Relaxed crystal structures

CoAsS (P213), relaxed in r2SCAN:
{"group": "P2_13", "cell": {"a": 5.561}, "sites": [["Co", "4a", 0.9934, 0.9934, 0.9934], ["As", "4a", 0.6203, 0.6203, 0.6203], ["S", "4a", 0.3825, 0.3825, 0.3825]]}

Fe4As3P2S3 (P1), relaxed in r2SCAN:
{"group": "P1", "cell": {"a": 5.677, "b": 5.635, "c": 5.711, "alpha": 89.66, "beta": 112.54, "gamma": 90.65}, "sites": [["Fe", "1a", 0.283, 0, 0.294], ["Fe", "1a", 0.7101, 0.5098, 0.1904], ["Fe", "1a", 0.7139, 0.9954, 0.7018], ["Fe", "1a", 0.2847, 0.4951, 0.7832], ["P", "1a", 0.1487, 0.6319, 0.3641], ["As", "1a", 0.8546, 0.1244, 0.135], ["As", "1a", 0.8502, 0.37, 0.621], ["As", "1a", 0.1506, 0.8704, 0.8656], ["S", "1a", 0.3376, 0.3739, 0.1722], ["P", "1a", 0.6603, 0.8719, 0.3256], ["S", "1a", 0.6528, 0.6359, 0.8115], ["S", "1a", 0.3488, 0.1288, 0.6724]]}

Li2LuAsS (P3m1), relaxed in r2SCAN:
{"group": "P3m1", "cell": {"a": 4.034, "c": 6.653}, "sites": [["Lu", "1a", 0, 0, 0], ["As", "1b", "1/3", "2/3", 0.2238], ["S", "1c", "2/3", "1/3", 0.7504], ["Li", "1b", "1/3", "2/3", 0.6157], ["Li", "1c", "2/3", "1/3", 0.3675]]}

Yb2AsS (R-3m), relaxed in r2SCAN:
{"group": "R-3m", "cell": {"a": 4.03, "c": 19.804}, "sites": [["As", "3a", 0, 0, 0], ["S", "3b", 0, 0, 0.5], ["Yb", "6c", 0, 0, 0.2502]]}

FeS2 (Pa-3), no spin, relaxed in r2SCAN:
{"group": "Pa-3", "cell": {"a": 5.403}, "sites": [["Fe", "4a", 0, 0, 0], ["S", "8c", 0.385, 0.385, 0.385]]}

Co2Fe2As3S5 (P1), relaxed in r2SCAN:
{"group": "P1", "cell": {"a": 5.559, "b": 5.558, "c": 5.54, "alpha": 89.19, "beta": 89.15, "gamma": 89.87}, "sites": [["Co", "1a", 0.995, 0.259, 0], ["Fe", "1a", -0.0031, 0.7373, 0.5041], ["Fe", "1a", 0.4964, 0.7404, 0.9934], ["Co", "1a", 0.5061, 0.2516, 0.5005], ["S", "1a", 0.6126, 0.8615, 0.6182], ["As", "1a", 0.3779, 0.1269, 0.1148], ["As", "1a", 0.1174, 0.131, 0.6218], ["As", "1a", 0.8756, 0.8687, 0.1122], ["S", "1a", 0.3872, 0.628, 0.3774], ["S", "1a", 0.6188, 0.3678, 0.8811], ["S", "1a", 0.8826, 0.3628, 0.3762], ["S", "1a", 0.1228, 0.6303, 0.8865]]}
